Relaxed point defects in Cd8TeS15 (R3)

Each is one defect in a periodic cell, named by the atoms that it adds and removes. Nearby atoms may have rearranged, and its site needn't be the most stable one. Unless it was free, the lattice is the bulk crystal's, which may come from another functional.

Cd in place of one S atom (Cd33S59Te4, charge -4), loosely relaxed in r2SCAN+rVV10:
96
Lattice="0 10.4287 7.3332 9.0315 -5.2143 7.3332 9.0315 5.2143 -7.3332" pbc="T T T"
Te 9.033 5.24 -6.159
S 10.511 7.053 -3.398
S 9.821 3.034 -3.333
S 6.706 5.665 -3.344
S 13.529 2.605 -2.586
S 4.394 2.702 -2.613
S 9.236 10.447 -2.608
Cd 9.071 5.295 -2.033
Cd 15.766 1.311 -1.757
Cd 13.47 5.207 -1.847
Cd 9.05 13.007 -1.807
S 7.341 3.428 -0.948
S 8.23 7.395 -0.615
S 11.216 4.927 -0.5
S 9.957 8.343 0.017
S 11.268 2.951 0.118
S 5.81 4.345 0.098
S 5.327 0.458 0.336
S 2.27 2.953 0.344
S 14.323 0.636 0.441
S 14.937 4.487 0.366
S 6.795 10.767 0.423
S 10.463 12.1 0.363
Te 8.991 0.111 1.107
Cd 8.747 2.914 1.091
Te 4.794 7.798 1.111
Te 13.489 7.708 1.19
Cd 7.124 6.028 1.697
Cd 11.414 -1.25 1.795
Cd 4.58 2.563 1.82
Cd 2.345 6.532 1.847
Cd 15.638 -1.268 1.92
Cd 13.316 2.964 1.949
Cd 8.939 10.14 1.916
Cd 13.538 10.483 1.889
Cd 11.349 14.156 1.856
Cd 15.991 6.514 2.098
Cd 10.874 6.883 2.089
Cd 4.502 10.514 2.052
S 8.526 7.781 2.95
Cd 9.219 4.621 2.981
S 11.79 4.709 3.117
S 3.125 0.797 3.236
S 15.672 2.38 3.224
S 3.772 4.704 3.24
S 8.195 12.436 3.217
S 12.042 0.902 3.273
S 6.783 2.24 3.326
S 11.337 10.139 3.363
S 9.855 -2.111 4.023
S 10.268 1.691 3.992
S 5.436 5.702 3.967
S 2.227 8.184 4.044
S 5.9 9.567 3.968
S 6.673 0.291 4.064
S 14.658 5.756 4.083
S 15.044 9.668 4.073
S 11.576 8.289 4.266
Cd 6.578 11.511 5.324
Cd 13.383 0.116 5.394
Cd 2.447 3.98 5.398
Cd 15.869 4.068 5.444
S 8.963 5.15 5.355
Cd 4.558 7.962 5.396
Cd 11.263 -3.887 5.492
Cd 8.983 -0.011 5.499
Cd 8.998 7.734 5.486
Cd 13.855 7.689 5.487
Cd 11.266 11.661 5.491
Cd 6.786 3.888 5.553
Cd 11.291 3.976 5.572
S 13.535 2.671 6.044
S 8.962 10.331 6.032
S 4.581 2.612 6.115
S 3.199 6.089 6.943
S 12.795 9.93 6.937
S 7.558 -1.765 6.98
S 11.24 -0.31 6.974
S 6.723 7.511 7.021
S 3.594 9.955 7.012
S 8.193 2.049 7.128
S 12.209 6.075 7.085
S 15.945 7.525 7.121
S 9.908 3.011 7.788
S 6.691 5.588 7.797
S 10.519 7.082 7.753
Cd 9.036 5.276 9.049
Cd 8.977 -2.423 9.176
Cd 6.681 9.067 9.23
S 9.195 0.036 9.996
S 4.522 7.81 10.013
S 13.495 7.862 9.992
S 7.738 3.574 10.68
S 11.197 4.911 10.657
S 8.166 7.328 10.676
S 9.02 5.217 13.446

Cd in place of one S atom (Cd33S59Te4, charge +1, atomic moments summing to 0.6 μB), loosely relaxed in r2SCAN+rVV10:
96
Lattice="0 10.4287 7.3332 9.0315 -5.2143 7.3332 9.0315 5.2143 -7.3332" pbc="T T T"
Te 9.029 5.237 -6.684
Cd 6.842 3.936 -5.485
Cd 11.238 3.952 -5.486
Cd 9.025 7.765 -5.466
S 9.876 3.086 -3.325
S 6.775 5.552 -3.327
S 10.459 7.007 -3.314
S 4.651 2.675 -2.613
S 13.424 2.687 -2.613
S 9.024 10.29 -2.612
Cd 9.03 5.215 -1.868
Cd 11.236 1.303 -1.811
Cd 2.538 1.438 -1.752
Cd 4.551 5.262 -1.812
Cd 11.32 9.08 -1.808
Cd 9.026 12.743 -1.761
Cd 15.545 1.464 -1.745
S 7.65 3.433 -0.357
S 11.263 4.903 -0.36
S 8.178 7.311 -0.356
S 5.382 0.522 0.328
S 11.288 2.948 0.342
S 5.947 4.397 0.346
S 14.921 4.393 0.329
S 9.868 8.297 0.343
S 6.803 10.729 0.326
S 14.342 0.474 0.374
S 2.279 2.984 0.369
S 10.483 12.184 0.37
Te 9.024 -0.036 1.197
Te 13.567 7.832 1.187
Te 4.477 7.858 1.187
Cd 4.53 2.626 1.843
Cd 13.523 2.61 1.847
Cd 9.047 10.409 1.84
Cd 11.428 -1.359 1.917
Cd 6.586 -1.311 1.878
Cd 9.039 2.731 1.867
Cd 2.143 6.417 1.908
Cd 15.891 6.36 1.881
Cd 6.863 6.464 1.863
Cd 11.172 6.457 1.864
Cd 4.62 10.6 1.88
S 9.025 5.215 2.705
S 3.109 0.818 3.296
S 6.76 2.29 3.335
S 15.795 2.285 3.296
S 12.688 4.712 3.334
S 7.643 8.642 3.333
S 8.189 12.544 3.296
S 12.145 0.825 3.355
S 3.675 4.711 3.356
S 11.274 10.107 3.356
S 5.365 5.698 4.048
S 11.299 8.148 4.046
S 9.906 -2.143 4.107
S 6.774 0.34 4.053
S 10.441 1.787 4.05
S 14.376 5.686 4.056
S 2.257 8.137 4.084
S 5.954 9.611 4.058
S 14.96 9.638 4.082
S 9.033 5.215 4.778
Cd 9.029 0.027 5.542
Cd 4.492 0.061 5.501
Cd 6.78 3.919 5.499
Cd 11.288 3.903 5.5
Cd 15.766 3.86 5.5
Cd 4.547 7.808 5.53
Cd 9.042 7.813 5.497
Cd 13.524 7.807 5.536
Cd 6.848 11.722 5.503
S 4.544 2.621 6.12
S 13.53 2.614 6.118
S 9.042 10.394 6.129
S 7.604 -1.773 6.979
S 11.304 -0.289 6.98
S 8.158 2.123 7.007
S 3.137 6.001 6.981
S 12.146 6.008 7.007
S 6.786 7.515 7.007
S 15.796 7.474 6.968
S 3.7 9.943 6.975
S 12.658 9.931 6.984
S 9.881 3.056 7.693
S 6.752 5.557 7.697
S 10.47 7.02 7.701
Cd 9.036 5.207 8.96
Cd 4.494 5.361 9.241
S 9.024 -0.082 9.984
S 4.45 7.868 9.983
S 13.63 7.861 9.983
S 7.626 3.455 10.695
S 11.246 4.889 10.738
S 8.216 7.278 10.761
Cd 9.029 5.183 12.354

Cd in place of one S atom (Cd33S59Te4, charge -1, atomic moments summing to 0.6 μB), loosely relaxed in r2SCAN+rVV10:
96
Lattice="0 10.4287 7.3332 9.0315 -5.2143 7.3332 9.0315 5.2143 -7.3332" pbc="T T T"
Te 9.018 5.208 -6.179
S 9.854 3.016 -3.34
S 6.739 5.57 -3.323
S 10.491 6.988 -3.315
S 13.542 2.609 -2.576
S 4.491 2.673 -2.552
S 9.028 10.41 -2.561
Cd 9.011 5.166 -1.939
Cd 9.038 13.022 -1.804
S 11.338 4.823 -0.583
S 7.594 3.393 -0.479
S 8.225 7.337 -0.546
S 9.903 8.261 0.221
S 14.388 0.486 0.347
S 2.284 2.94 0.342
S 11.34 2.932 0.25
S 5.933 4.369 0.279
S 14.971 4.4 0.331
S 5.337 0.481 0.352
S 6.758 10.726 0.353
S 10.42 12.128 0.361
Te 9.018 0.151 1.146
Te 13.559 7.834 1.122
Te 4.471 7.883 1.123
Cd 11.267 6.32 1.559
Cd 6.808 6.498 1.562
Cd 4.549 2.581 1.843
Cd 13.557 2.627 1.811
Cd 9.094 3.019 1.763
Cd 11.336 -1.287 1.916
Cd 2.167 6.413 1.94
Cd 8.966 10.229 1.882
Cd 13.481 10.585 1.896
Cd 4.535 10.601 2.02
Cd 9.033 5.553 2.937
S 7.914 8.197 3.221
S 3.136 0.796 3.282
S 12.133 0.88 3.316
S 15.786 2.306 3.299
S 6.814 2.364 3.322
S 3.7 4.688 3.31
S 12.642 4.717 3.316
S 11.263 10.039 3.322
S 8.179 12.446 3.279
S 6.837 0.395 3.997
S 10.424 1.844 3.991
S 5.392 5.702 3.961
S 14.342 5.699 4.003
S 11.349 8.079 3.993
S 9.857 -2.118 4.081
S 2.24 8.164 4.069
S 14.95 9.588 4.061
S 5.828 9.656 4.06
S 9.039 5.201 5.335
Cd 4.624 0.023 5.427
Cd 4.554 7.873 5.44
Cd 6.709 11.635 5.447
Cd 9.058 0.036 5.509
Cd 13.51 0.046 5.482
Cd 2.311 3.915 5.47
Cd 15.76 3.954 5.467
Cd 13.522 7.815 5.531
Cd 2.265 11.72 5.498
Cd 11.287 11.669 5.462
Cd 15.795 11.716 5.494
Cd 11.229 3.922 5.596
Cd 6.803 3.97 5.555
Cd 9.091 7.796 5.622
S 4.587 2.621 6.057
S 13.495 2.647 6.057
S 9.028 10.395 6.079
S 3.117 6.042 6.936
S 7.632 -1.789 6.957
S 11.291 -0.315 6.989
S 8.189 2.075 7.028
S 6.731 7.505 7.02
S 15.801 7.462 6.969
S 3.633 9.941 6.999
S 12.69 9.943 6.985
S 12.177 6.07 7.085
S 9.873 2.994 7.813
S 6.692 5.586 7.805
S 10.512 7.058 7.83
Cd 8.999 5.205 9.127
Cd 9.06 -2.484 9.183
Cd 6.88 1.229 9.219
Cd 2.339 8.991 9.17
Cd 15.694 9.02 9.188
Cd 6.711 9.075 9.181
S 9.019 -0.027 10.037
S 4.533 7.848 10.021
S 13.515 7.893 10.046
S 7.62 3.42 10.68
S 11.204 4.89 10.667
S 8.18 7.339 10.67
S 9.024 5.203 13.426

Cd in place of one S atom (Cd33S59Te4, charge -3, atomic moments summing to 0.6 μB), loosely relaxed in r2SCAN+rVV10:
96
Lattice="0 10.4287 7.3332 9.0315 -5.2143 7.3332 9.0315 5.2143 -7.3332" pbc="T T T"
Te 9.034 5.248 -6.169
S 9.84 3.03 -3.352
S 10.508 7.041 -3.388
S 6.721 5.639 -3.337
S 13.528 2.623 -2.591
S 4.438 2.699 -2.572
S 9.152 10.448 -2.616
Cd 9.077 5.258 -2.013
Cd 13.505 5.221 -1.861
Cd 15.771 1.314 -1.785
S 7.461 3.403 -0.79
S 8.213 7.388 -0.636
S 11.229 4.925 -0.479
S 9.908 8.387 -0.001
S 11.283 2.948 0.13
S 5.909 4.361 0.195
S 5.332 0.474 0.329
S 2.278 2.954 0.346
S 14.339 0.61 0.417
S 14.931 4.467 0.354
S 6.775 10.755 0.395
S 10.45 12.111 0.351
Te 9.003 0.019 1.086
Te 4.676 7.834 1.118
Te 13.482 7.755 1.151
Cd 8.857 2.789 1.282
Cd 6.995 6.237 1.667
Cd 11.424 -1.276 1.848
Cd 4.562 2.564 1.816
Cd 11.352 14.174 1.824
Cd 15.668 -1.292 1.901
Cd 13.347 2.856 1.899
Cd 2.277 6.499 1.877
Cd 10.894 6.844 1.933
Cd 8.894 10.133 1.927
Cd 13.506 10.514 1.87
Cd 15.909 6.497 2.061
Cd 4.502 10.559 2.069
S 8.555 7.716 2.943
Cd 9.267 4.735 2.989
S 11.968 4.746 3.139
S 3.128 0.792 3.244
S 15.691 2.355 3.234
S 3.759 4.707 3.237
S 8.193 12.44 3.231
S 12.074 0.888 3.303
S 6.786 2.284 3.306
S 11.302 10.128 3.338
S 5.934 9.587 3.945
S 9.849 -2.102 4.039
S 6.733 0.331 4.021
S 10.327 1.731 4.031
S 5.434 5.693 3.965
S 14.524 5.754 4.079
S 2.238 8.187 4.051
S 15.011 9.661 4.065
S 11.558 8.256 4.188
Cd 6.61 11.532 5.338
Cd 13.448 0.085 5.439
Cd 2.41 3.997 5.379
Cd 15.81 4.044 5.42
S 8.984 5.138 5.372
Cd 4.587 7.974 5.372
Cd 11.265 -3.887 5.492
Cd 9.003 0.015 5.517
Cd 9.052 7.72 5.505
Cd 13.776 7.741 5.532
Cd 0.027 7.806 5.523
Cd 11.279 11.667 5.465
Cd 6.782 3.912 5.583
Cd 11.269 3.918 5.583
S 13.526 2.651 6.045
S 8.989 10.328 6.011
S 4.573 2.618 6.079
S 3.18 6.099 6.915
S 7.567 -1.761 6.969
S 11.27 -0.307 6.979
S 6.731 7.509 6.997
S 12.76 9.944 6.959
S 3.612 9.958 6.993
S 8.18 2.051 7.118
S 12.206 6.055 7.086
S 15.919 7.512 7.085
S 9.886 3.003 7.813
S 6.686 5.597 7.798
S 10.529 7.069 7.771
Cd 9.021 5.261 9.069
Cd 8.99 -2.425 9.177
Cd 6.648 9.059 9.21
S 9.109 0.038 9.986
S 4.51 7.819 10.009
S 13.524 7.887 10.031
S 7.691 3.532 10.673
S 11.19 4.913 10.66
S 8.166 7.334 10.675
S 9.015 5.222 13.434

Te in place of one Cd atom (Cd31S60Te5, charge -2), loosely relaxed in r2SCAN+rVV10:
96
Lattice="0 10.4287 7.3332 9.0315 -5.2143 7.3332 9.0315 5.2143 -7.3332" pbc="T T T"
Te 9.016 5.217 -6.191
Cd 6.634 3.942 -5.308
S 10.476 7.075 -3.419
S 9.84 3.089 -3.241
S 6.865 5.601 -3.22
S 4.479 2.578 -2.574
S 13.581 2.584 -2.6
S 9.021 10.461 -2.615
Cd 4.622 5.236 -1.841
Cd 11.264 9.089 -1.83
Te 9.659 5.67 -0.859
S 7.447 3.17 -0.426
S 11.729 4.573 -0.258
S 8.037 7.774 -0.291
S 5.296 0.419 0.341
S 14.428 0.434 0.315
S 2.251 2.945 0.305
S 5.891 4.304 0.326
S 15.001 4.369 0.309
S 6.708 10.847 0.309
S 10.452 12.275 0.315
S 11.446 2.596 0.355
S 9.767 8.68 0.38
Te 9.032 -0.023 1.112
Te 4.549 7.788 1.115
Te 13.47 7.785 1.094
S 9.167 5.297 1.581
Cd 4.513 2.6 1.789
Cd 9.001 2.748 1.788
Cd 13.62 2.517 1.859
Cd 8.922 10.582 1.871
Cd 6.902 6.384 1.966
Cd 11.321 14.206 1.986
Cd 11.188 6.56 2.18
S 3.129 0.851 3.271
S 6.78 2.311 3.311
S 15.793 2.301 3.311
S 3.646 4.701 3.332
S 12.696 4.68 3.327
S 7.616 8.619 3.345
S 11.289 10.132 3.312
S 12.165 0.765 3.36
S 8.164 12.545 3.353
S 9.866 -2.152 4.031
S 6.848 0.348 3.984
S 10.462 1.791 3.963
S 5.34 5.68 4.023
S 14.351 5.745 3.985
S 2.236 8.147 4.017
S 5.891 9.553 4.021
S 14.961 9.603 4.01
S 11.294 8.227 4.123
S 9.022 5.205 4.683
Cd 4.641 0.025 5.374
Cd 15.692 4.019 5.401
Cd 11.235 11.694 5.431
Cd 9.095 0.016 5.476
Cd 6.937 3.979 5.485
Cd 11.111 3.983 5.494
Cd 8.958 7.599 5.521
Cd 4.461 7.814 5.513
Cd 18.028 7.823 5.486
Cd 6.728 11.583 5.495
Cd 2.26 11.693 5.496
Cd 13.58 7.826 5.551
S 4.553 2.621 6.037
S 13.46 2.65 6.055
S 9.024 10.274 6.055
S 7.671 -1.79 6.925
S 11.316 -0.32 6.933
S 8.186 2.092 6.972
S 3.089 6.033 6.964
S 12.13 6.02 6.972
S 6.709 7.466 6.986
S 15.786 7.604 7.009
S 3.581 9.875 7.024
S 12.723 9.904 6.966
S 9.868 3.046 7.722
S 6.729 5.529 7.722
S 10.47 7.012 7.726
Cd 6.848 1.238 9.144
Cd 9.029 5.212 9.125
Cd 9.04 -2.449 9.157
Cd 11.212 1.219 9.189
Cd 4.502 5.313 9.194
Cd 13.547 5.314 9.167
Cd 6.657 9.063 9.165
Cd 11.411 9.065 9.209
S 9.016 0.038 9.983
S 4.531 7.804 9.999
S 13.54 7.79 10.025
S 7.617 3.42 10.624
S 11.269 4.882 10.639
S 8.179 7.31 10.641
Cd 6.785 6.504 12.808
S 9.026 5.202 13.41

Te in place of one Cd atom (Cd31S60Te5, charge -4), loosely relaxed in r2SCAN+rVV10:
96
Lattice="0 10.4287 7.3332 9.0315 -5.2143 7.3332 9.0315 5.2143 -7.3332" pbc="T T T"
Te 9.006 5.282 -6.205
Cd 6.651 3.865 -5.383
S 10.409 7.017 -3.388
S 9.852 3.106 -3.294
S 6.699 5.491 -3.254
S 4.524 2.65 -2.576
S 13.497 2.69 -2.58
Cd 9.043 5.24 -1.864
Cd 6.875 9.168 -1.911
Cd 11.175 9.169 -1.888
Cd 2.264 1.338 -1.81
Cd 8.95 12.918 -1.625
S 9.014 10.383 -1.486
S 7.611 3.433 -0.397
S 11.285 4.876 -0.372
S 8.198 7.195 -0.271
S 2.398 3.006 0.222
S 14.921 4.317 0.179
S 14.367 0.469 0.342
S 11.335 2.919 0.311
S 5.938 4.431 0.324
S 5.417 0.537 0.355
S 9.941 8.027 0.475
S 6.557 10.841 0.521
S 10.648 12.399 0.516
Te 9.039 0.032 1.13
Te 4.173 7.689 1.158
Te 13.636 7.806 1.156
Cd 9.043 10.392 1.351
Cd 13.645 2.57 1.84
Cd 4.61 2.658 1.821
Cd 9.072 2.814 1.806
Cd 2.419 -1.212 1.929
Cd 6.696 6.644 1.876
Cd 11.229 6.358 1.953
Cd 13.507 10.543 2.067
S 8.91 5.266 2.644
S 12.152 0.815 3.241
S 11.101 10.116 3.237
S 8.227 12.507 3.249
S 3.136 0.894 3.319
S 15.823 2.219 3.348
S 6.807 2.319 3.3
S 12.741 4.677 3.286
S 7.656 8.707 3.286
S 3.745 4.636 3.361
S 10.492 1.833 3.946
S 9.839 -2.134 4.009
S 6.782 0.381 4.037
S 14.363 5.748 4.007
S 11.236 8.198 4.018
S 14.896 9.621 3.988
S 5.387 5.664 4.084
S 2.466 8.426 4.133
S 5.97 9.62 4.074
S 9.04 5.198 4.713
Cd 9.103 0.053 5.412
Cd 11.405 3.962 5.435
Cd 13.546 7.981 5.395
Cd 15.682 11.531 5.378
Cd 11.293 11.722 5.425
Cd 6.799 11.769 5.427
Cd 4.463 0.081 5.481
Cd 13.487 0.086 5.489
Cd 6.756 3.932 5.515
Cd 9.02 7.785 5.454
Cd 4.621 7.823 5.58
S 4.433 2.662 6.092
S 13.67 2.682 6.109
S 9.035 10.418 6.07
S 7.485 -1.841 6.588
S 8.245 2.178 6.794
S 11.29 -0.251 6.888
S 12.162 6.122 6.897
S 6.839 7.477 7.017
S 3.718 10.003 6.989
S 12.632 9.982 7.008
S 3.221 6.11 7.09
S 15.652 7.549 7.083
S 9.931 3.209 7.402
S 10.425 6.979 7.646
S 6.77 5.527 7.734
Cd 9.087 -2.391 8.603
Cd 6.966 1.15 8.972
Cd 9.041 5.037 9.151
Cd 13.48 5.215 9.2
Cd 11.368 8.98 9.189
Cd 6.704 9.063 9.246
S 8.533 -0.521 9.997
S 13.541 7.825 10.025
S 4.53 7.879 10.024
Te 10.272 1.272 10.195
S 8.369 2.828 10.514
S 8.218 7.234 10.591
S 11.35 5.138 10.67
S 9.033 5.13 13.393

Te in place of one Cd atom (Cd31S60Te5, charge -1, atomic moments summing to 0.6 μB), loosely relaxed in r2SCAN+rVV10:
96
Lattice="0 10.4287 7.3332 9.0315 -5.2143 7.3332 9.0315 5.2143 -7.3332" pbc="T T T"
Te 9.035 5.222 -6.173
Cd 6.654 3.92 -5.333
S 10.488 7.002 -3.327
S 9.853 3.094 -3.234
S 6.864 5.61 -3.211
S 4.488 2.595 -2.577
S 13.582 2.583 -2.598
S 9.026 10.459 -2.608
Cd 4.586 5.247 -1.856
Te 9.314 5.475 -0.955
S 7.435 3.169 -0.385
S 11.63 4.655 -0.398
S 8.024 7.735 -0.327
S 5.313 0.43 0.336
S 14.422 0.454 0.333
S 11.423 2.738 0.339
S 2.249 2.946 0.322
S 5.871 4.313 0.323
S 14.995 4.387 0.321
S 9.817 8.53 0.324
S 6.74 10.829 0.332
S 10.448 12.237 0.33
Te 9.034 -0.005 1.11
Te 4.538 7.803 1.115
Te 13.469 7.782 1.095
S 9.101 5.272 1.57
Cd 4.504 2.581 1.802
Cd 13.626 2.552 1.849
Cd 9.021 2.737 1.903
Cd 8.978 10.515 1.851
Cd 6.864 6.394 2.019
Cd 11.347 14.203 1.96
Cd 11.167 6.52 2.151
S 3.14 0.824 3.289
S 12.165 0.794 3.325
S 6.771 2.316 3.322
S 15.808 2.309 3.324
S 3.65 4.7 3.31
S 12.691 4.683 3.322
S 7.635 8.627 3.333
S 11.283 10.129 3.303
S 8.187 12.542 3.344
S 9.874 -2.145 4.036
S 6.878 0.347 3.97
S 10.477 1.797 3.998
S 14.337 5.768 3.975
S 2.244 8.154 4.025
S 5.902 9.55 4.007
S 14.964 9.605 4.02
S 5.33 5.666 4.051
S 11.29 8.217 4.099
S 9.035 5.214 4.648
Cd 4.702 0.021 5.368
Cd 15.68 4.059 5.394
Cd 11.252 11.698 5.449
Cd 9.093 0.001 5.498
Cd 2.261 3.895 5.471
Cd 6.957 3.983 5.496
Cd 11.12 4.003 5.504
Cd 8.981 7.61 5.52
Cd 4.466 7.817 5.519
Cd 18.044 7.827 5.491
Cd 6.733 11.587 5.451
Cd 2.262 11.707 5.499
Cd 13.574 7.847 5.559
S 4.564 2.608 6.036
S 13.474 2.655 6.054
S 9.03 10.304 6.051
S 7.659 -1.792 6.943
S 11.314 -0.318 6.948
S 8.193 2.097 6.97
S 3.095 6.021 6.966
S 12.139 6.036 6.975
S 6.722 7.467 6.976
S 15.8 7.582 7.01
S 3.601 9.89 7.008
S 12.713 9.931 6.977
S 9.871 3.06 7.719
S 6.742 5.53 7.717
S 10.469 7.015 7.725
Cd 6.859 1.26 9.149
Cd 9.03 5.215 9.14
Cd 9.053 -2.456 9.191
Cd 11.2 1.239 9.192
Cd 4.512 5.305 9.195
Cd 13.541 5.331 9.174
Cd 6.668 9.051 9.153
Cd 11.396 9.063 9.209
S 9.02 0.03 9.991
S 4.538 7.799 10
S 13.545 7.81 10.021
S 7.622 3.422 10.637
S 11.273 4.889 10.647
S 8.184 7.319 10.648
Cd 6.789 6.503 12.815
S 9.034 5.206 13.427

Te in place of one Cd atom (Cd31S60Te5, charge -3, atomic moments summing to 0.6 μB), loosely relaxed in r2SCAN+rVV10:
96
Lattice="0 10.4287 7.3332 9.0315 -5.2143 7.3332 9.0315 5.2143 -7.3332" pbc="T T T"
Te 8.984 5.16 -6.216
S 10.403 7.072 -3.379
S 9.84 3.127 -3.262
S 6.707 5.523 -3.268
S 4.525 2.641 -2.575
S 13.465 2.69 -2.586
S 9.161 10.516 -1.989
Cd 9.003 5.297 -1.858
Cd 2.296 1.299 -1.828
Cd 6.78 1.339 -1.819
Cd 11.271 9.178 -1.808
Cd 9.032 13.013 -1.576
S 7.62 3.472 -0.376
S 11.241 4.918 -0.379
S 8.162 7.355 -0.327
S 14.865 4.263 0.135
S 2.394 2.968 0.237
S 11.288 2.966 0.327
S 5.93 4.453 0.333
S 5.402 0.537 0.404
S 14.345 0.461 0.356
S 9.88 8.222 0.449
S 6.733 10.764 0.408
S 10.609 12.295 0.545
Te 13.507 7.858 1.134
Te 9.053 0.031 1.158
Te 4.177 7.682 1.166
Cd 9.026 10.442 1.731
Cd 9.054 2.802 1.846
Cd 6.713 6.653 1.837
Cd 4.549 10.392 1.83
Cd 2.404 -1.261 1.928
Cd 15.6 -1.347 1.937
Cd 13.611 2.596 1.85
Cd 4.572 2.706 1.863
Cd 11.136 6.406 1.909
Cd 6.722 -1.361 1.95
Cd 13.599 10.568 2.079
S 8.91 5.275 2.652
S 12.155 0.812 3.25
S 3.099 0.903 3.302
S 15.834 2.249 3.322
S 6.784 2.312 3.3
S 12.705 4.708 3.276
S 7.652 8.679 3.345
S 11.192 10.119 3.31
S 8.18 12.555 3.323
S 3.733 4.734 3.381
S 9.87 -2.176 4.003
S 10.472 1.783 3.975
S 14.359 5.754 3.967
S 11.265 8.178 4.036
S 14.941 9.613 4.01
S 6.773 0.378 4.052
S 5.416 5.709 4.083
S 5.97 9.636 4.087
S 2.498 8.3 4.177
S 9.069 5.232 4.718
Cd 15.957 4.041 5.344
Cd 11.421 3.924 5.437
Cd 13.589 7.944 5.401
Cd 15.652 11.571 5.376
Cd 9.081 -0.045 5.46
Cd 4.439 0.066 5.452
Cd 13.473 0.098 5.501
Cd 6.766 3.988 5.483
Cd 9.076 7.792 5.517
Cd 11.276 11.736 5.481
Cd 4.662 7.822 5.635
S 4.462 2.654 6.065
S 13.68 2.677 6.118
S 9.027 10.413 6.097
S 7.47 -1.906 6.629
S 8.238 2.2 6.699
S 11.269 -0.282 6.931
S 12.21 6.085 6.922
S 12.632 9.946 7.004
S 3.722 9.983 7.014
S 3.223 6.08 7.114
S 6.873 7.479 7.053
S 15.728 7.507 7.062
S 9.943 3.119 7.424
S 6.804 5.52 7.74
S 10.471 6.927 7.684
Cd 9.156 -2.566 8.766
Cd 6.831 1.303 8.789
Cd 9.081 5.012 9.161
Cd 11.386 8.975 9.192
S 8.392 -0.441 9.593
S 13.536 7.742 10.026
S 4.525 7.882 10.019
Te 10.089 1.196 10.055
S 8.293 2.827 10.49
S 8.243 7.204 10.582
S 11.369 4.976 10.702
S 9.041 5.169 13.382

Te in place of one S atom (Cd32S59Te5, charge -2), loosely relaxed in r2SCAN+rVV10:
96
Lattice="0 10.4287 7.3332 9.0315 -5.2143 7.3332 9.0315 5.2143 -7.3332" pbc="T T T"
Te 9.035 5.354 -5.988
S 6.77 5.576 -3.275
S 10.462 7.013 -3.3
S 9.851 3.073 -3.248
S 13.519 2.643 -2.578
S 4.555 2.658 -2.577
Cd 9.05 12.733 -2.013
Cd 2.377 1.37 -1.861
Cd 6.856 9.184 -1.861
Cd 11.225 9.154 -1.853
Cd 9.058 5.226 -1.819
Cd 4.576 5.3 -1.837
S 9.051 10.333 -1.549
S 7.619 3.418 -0.382
S 11.308 4.86 -0.36
S 8.215 7.212 -0.264
S 5.4 0.527 0.337
S 11.325 2.902 0.325
S 2.312 2.975 0.29
S 5.94 4.4 0.345
S 14.937 4.366 0.271
S 14.381 0.469 0.352
S 9.938 8.057 0.524
S 6.553 10.796 0.508
S 10.607 12.357 0.501
Te 9.036 0.008 1.128
Te 4.416 7.765 1.16
Te 13.612 7.767 1.152
Cd 9.038 10.408 1.413
Cd 13.583 2.58 1.817
Cd 4.524 2.656 1.831
Cd 9.056 2.752 1.833
Cd 2.396 -1.288 1.949
Cd 6.85 6.495 1.902
Cd 13.506 10.513 1.893
Cd 6.712 14.252 1.883
Cd 11.245 6.355 1.968
S 9.001 5.19 2.709
S 12.167 0.821 3.301
S 3.15 0.864 3.343
S 6.762 2.31 3.295
S 3.64 4.729 3.342
S 12.728 4.663 3.345
S 7.644 8.69 3.279
S 11.219 10.088 3.283
S 8.226 12.485 3.282
S 15.795 2.314 3.353
S 2.318 8.129 3.942
S 9.857 -2.122 3.985
S 6.758 0.363 4.011
S 10.48 1.796 4.012
S 5.335 5.705 4.041
S 14.4 5.707 3.996
S 14.941 9.573 4.004
S 11.312 8.164 4.068
S 5.945 9.593 4.067
S 9.029 5.188 4.775
Cd 9.024 0 5.441
Cd 9.019 7.807 5.432
Cd 6.809 11.73 5.449
Cd 15.688 11.734 5.436
Cd 4.508 0.058 5.506
Cd 6.711 3.948 5.472
Cd 11.326 3.898 5.502
Cd 13.553 7.786 5.528
Cd 4.498 7.851 5.531
Cd 11.28 11.7 5.452
S 4.459 2.652 6.093
S 13.63 2.669 6.1
S 9.037 10.405 6.072
S 7.569 -1.807 6.821
S 11.323 -0.332 6.813
S 8.176 2.17 6.807
S 12.109 6.024 6.969
S 6.782 7.503 6.951
S 15.716 7.492 7.042
S 12.689 9.94 6.962
S 3.697 9.993 6.978
S 3.189 6.103 7.051
S 9.836 3.125 7.594
S 6.759 5.557 7.672
S 10.418 7.01 7.656
Cd 7.016 1.165 9.04
Cd 11.02 1.152 9.047
Cd 9.021 -2.269 9.068
Cd 8.998 5.214 9.108
Cd 6.652 9.083 9.168
Cd 11.397 9.058 9.18
Cd 13.457 5.314 9.278
S 9.019 0.031 9.92
S 4.545 7.814 10.022
S 13.547 7.852 10.023
S 7.607 3.417 10.602
S 11.238 4.883 10.623
S 8.178 7.333 10.586
Te 9.047 5.083 13.354
